Relaxed surfaces of Mg3B4Li2Sn (P-3m1)

Miller indices refer to the conventional cell with roughly a = 3.1 Å, c = 16.1 Å. A slab's termination, or an adsorbate's site, needn't be the most stable one. Unless it was free, the lattice is the bulk crystal's, which may come from another functional.

A (0001) slab (4 B, 2 Li, 3 Mg and 1 Sn atoms), relaxed in r2SCAN with the first 4 atoms held:
10
Lattice="3.1248 0 0 -1.5624 2.7061 0 0 0 28.3302" pbc="T T F"
Li 1.562 0.902 11.76
Mg 0 0 14.387
B 1.562 0.902 16.045
B 0 1.804 16.046
Li 0 1.804 7.269
Sn 0 0 9.476
Mg 0 0 17.771
B 1.562 0.902 19.51
B 0 1.804 19.508
Mg 0 0 21.144
